Relaxed structures: Fd-3m MgSc2S4(110) on P-4m2 Si3Ge(112) [diamond structure (110)]

1 cell of MgSc2S4(110) on 2 of Si3Ge(112), with [1-10] along [11-1]; the film is strained by +3.1% and +2.9% in the plane and −2.1% along its normal. The learned potential PET-MAD placed the film on the substrate, for up to three pairs of terminations. DFT then relaxed up to 6 Å on each side of the interface, with the rest of the substrate held and the rest of the film rigid, and the same atoms of each slab alone.

The interface (24 Ge, 8 H, 10 Mg, 40 S, 20 Sc and 72 Si atoms), relaxed in r2SCAN+rVV10:
174
Lattice="0 7.7543 0 -10.9406 0 0 0 0 56" pbc="T T F"
H -7.36 1.839 7.016
H -1.89 1.839 7.016
H -10.412 3.796 7.002
H -4.942 3.796 7.002
H -7.316 5.804 6.986
H -1.846 5.804 6.986
H -10.456 7.722 7.028
H -4.986 7.722 7.028
Si -8.218 1.865 8.242
Si -2.747 1.865 8.242
Si -9.533 3.798 8.209
Si -4.063 3.798 8.209
Ge -8.224 5.775 8.226
Ge -2.754 5.775 8.226
Si -9.588 7.719 8.245
Si -4.117 7.719 8.245
Si -6.826 1.853 10.129
Si -1.355 1.853 10.129
Ge -10.935 3.818 10.138
Ge -5.465 3.818 10.138
Si -6.844 5.774 10.165
Si -1.374 5.774 10.165
Si -5.474 7.686 10.157
Si -0.004 7.686 10.157
Ge -8.206 1.874 12.081
Ge -2.736 1.874 12.081
Si -9.575 3.836 12.104
Si -4.104 3.836 12.104
Si -8.204 5.747 12.086
Si -2.733 5.747 12.086
Si -9.567 7.663 12.062
Si -4.096 7.663 12.062
Si -6.838 1.885 14.037
Si -1.368 1.885 14.037
Si -5.47 3.805 14.018
Si 0 3.805 14.018
Si -6.838 5.724 13.998
Si -1.368 5.724 13.998
Ge -5.47 7.682 14.018
Ge 0 7.682 14.018
Si -9.573 3.794 15.937
Si -4.103 3.794 15.937
Si -8.205 1.875 15.956
Si -2.735 1.875 15.956
Ge -8.205 5.752 15.956
Ge -2.735 5.752 15.956
Si -9.573 7.71 15.976
Si -4.103 7.71 15.976
Si -6.838 1.865 17.876
Si -1.368 1.865 17.876
Ge -5.47 3.823 17.895
Ge 0 3.823 17.895
Si -6.838 5.781 17.914
Si -1.368 5.781 17.914
Si -5.47 7.7 17.895
Si 0 7.7 17.895
Ge -8.205 1.893 19.834
Ge -2.735 1.893 19.834
Si -8.205 5.77 19.834
Si -2.735 5.77 19.834
Si -9.573 7.69 19.814
Si -4.103 7.69 19.814
Si -9.573 3.851 19.853
Si -4.103 3.851 19.853
Si -6.838 1.922 21.791
Si -1.368 1.922 21.791
Si -5.47 3.841 21.772
Si 0 3.841 21.772
Si -6.838 5.76 21.753
Si -1.368 5.76 21.753
Ge -5.47 7.718 21.772
Ge 0 7.718 21.772
Si -8.205 1.911 23.711
Si -2.735 1.911 23.711
Si -9.573 3.831 23.691
Si -4.103 3.831 23.691
Ge -8.205 5.789 23.711
Ge -2.735 5.789 23.711
Si -9.573 7.746 23.73
Si -4.103 7.746 23.73
Si -6.828 1.876 25.603
Ge -5.446 3.842 25.622
Ge -0.036 3.843 25.633
Si -6.822 5.811 25.64
Si -0.03 7.719 25.641
Si -1.393 1.871 25.686
Si -1.39 5.817 25.722
Si -5.444 7.724 25.697
Ge -8.254 1.842 27.498
Si -9.564 3.861 27.547
Si -3.933 3.871 27.492
Si -8.23 5.825 27.504
Si -9.659 7.68 27.577
Ge -2.692 1.825 27.745
Si -2.708 5.878 27.723
Si -4.172 7.708 27.722
Si -5.667 3.86 28.965
Si -6.859 1.831 29.391
Si -0.065 3.856 29.433
Si -6.92 5.858 29.414
Si -1.191 1.778 29.709
Si -1.249 5.893 29.665
Ge -10.556 7.688 29.846
Ge -5.337 7.7 29.835
S -4.598 3.79 30.877
Sc -7.459 3.806 31.062
S -9.883 3.988 31.234
S -1.999 1.767 31.909
S -2.025 5.843 31.898
Mg -8.725 7.572 32.009
Sc -4.707 1.763 32.335
Sc -4.657 5.708 32.455
S -7.192 1.828 32.73
Mg -0.794 3.803 32.744
S -7.138 5.684 32.797
Sc -1.676 7.642 33.931
S -4.28 7.661 34.05
S -4.556 3.721 34.106
S -10.093 7.605 34.177
S -9.882 3.722 34.406
Sc -7.207 3.722 34.388
S -1.683 5.82 35.842
S -1.674 1.651 35.872
Sc -10.002 1.776 36.028
Sc -10.004 5.674 36.022
Mg -5.924 7.604 35.966
Mg -3.079 3.731 36.076
S -7.396 1.851 36.157
S -7.398 5.599 36.165
S -9.913 3.728 37.762
S -10.136 7.598 37.76
Sc -7.289 3.724 37.858
Sc -1.818 7.599 37.855
S -4.666 3.721 37.951
S -4.441 7.607 37.95
S -1.942 1.664 39.696
Sc -4.553 1.787 39.697
S -7.165 1.904 39.696
Mg -0.496 3.716 39.696
S -7.178 5.553 39.696
Sc -4.554 5.665 39.697
S -1.929 5.772 39.695
Mg -8.613 7.606 39.698
S -4.665 3.721 41.44
S -4.443 7.606 41.442
Sc -7.288 3.722 41.534
Sc -1.819 7.601 41.537
S -9.912 3.729 41.63
S -10.136 7.598 41.631
S -1.708 1.676 43.376
Sc -10.024 1.788 43.376
S -7.4 1.895 43.375
Mg -3.143 3.728 43.377
S -7.413 5.541 43.375
Sc -10.023 5.664 43.376
S -1.694 5.782 43.376
Mg -5.966 7.593 43.376
S -9.924 3.723 45.126
Sc -7.389 3.719 45.142
S -10.179 7.604 45.123
S -4.752 3.727 45.174
Sc -1.868 7.604 45.367
S -4.501 7.603 45.458
Mg -8.364 7.601 46.612
Sc -4.418 2.003 46.929
Sc -4.418 5.449 46.93
S -7.101 1.84 47.001
S -1.993 1.756 47.036
S -7.098 5.609 46.993
S -1.994 5.693 47.033
Mg -0.461 3.723 47.277
Sc -7.426 3.727 48.577
S -4.845 3.725 48.745
S -9.708 3.738 49.007

The strained slab of Fd-3m MgSc2S4(110) alone (10 Mg, 40 S and 20 Sc atoms), relaxed in r2SCAN+rVV10:
70
Lattice="0 7.7543 0 -10.9406 0 0 0 0 32" pbc="T T F"
S -9.654 3.723 6.69
S -4.792 3.72 6.974
Sc -7.384 3.72 7.153
Mg -0.407 3.721 8.424
S -1.958 1.756 8.641
S -1.957 5.687 8.638
S -7.056 1.85 8.748
S -7.055 5.59 8.748
Sc -4.386 2.026 8.79
Sc -4.385 5.414 8.79
Mg -8.29 7.597 9.157
S -4.462 7.597 10.214
Sc -1.834 7.597 10.256
S -9.899 3.719 10.584
Sc -7.344 3.72 10.611
S -4.673 3.72 10.588
S -10.164 7.598 10.574
S -1.687 1.628 12.307
Sc -10.067 1.79 12.329
S -7.402 1.857 12.343
Sc -10.068 5.649 12.325
S -7.402 5.581 12.342
S -1.688 5.81 12.304
Mg -5.87 7.596 12.284
Mg -2.99 3.718 12.402
S -9.893 3.723 14.064
S -10.116 7.593 14.062
Sc -7.269 3.719 14.159
Sc -1.797 7.594 14.156
S -4.646 3.716 14.253
S -4.421 7.601 14.252
S -1.922 1.659 15.997
Sc -4.532 1.782 15.998
S -7.144 1.899 15.997
Mg -0.476 3.711 15.998
S -7.158 5.548 15.998
Sc -4.534 5.66 15.998
S -1.909 5.767 15.997
Mg -8.593 7.601 15.999
S -4.645 3.716 17.741
S -4.423 7.6 17.744
Sc -7.268 3.717 17.836
Sc -1.798 7.596 17.839
S -9.891 3.724 17.931
S -10.116 7.593 17.933
S -1.687 1.671 19.678
Sc -10.004 1.783 19.678
S -7.379 1.89 19.677
Mg -3.123 3.723 19.679
S -7.392 5.536 19.677
Sc -10.003 5.659 19.678
S -1.674 5.776 19.677
Mg -5.946 7.588 19.678
S -9.904 3.718 21.427
Sc -7.368 3.714 21.443
S -10.159 7.599 21.425
S -4.732 3.722 21.476
Sc -1.847 7.598 21.668
S -4.48 7.598 21.759
Mg -8.344 7.596 22.913
Sc -4.398 1.998 23.231
Sc -4.397 5.444 23.232
S -7.081 1.835 23.303
S -1.973 1.751 23.338
S -7.077 5.604 23.295
S -1.973 5.688 23.334
Mg -0.44 3.718 23.579
Sc -7.406 3.722 24.878
S -4.825 3.72 25.047
S -9.687 3.733 25.309
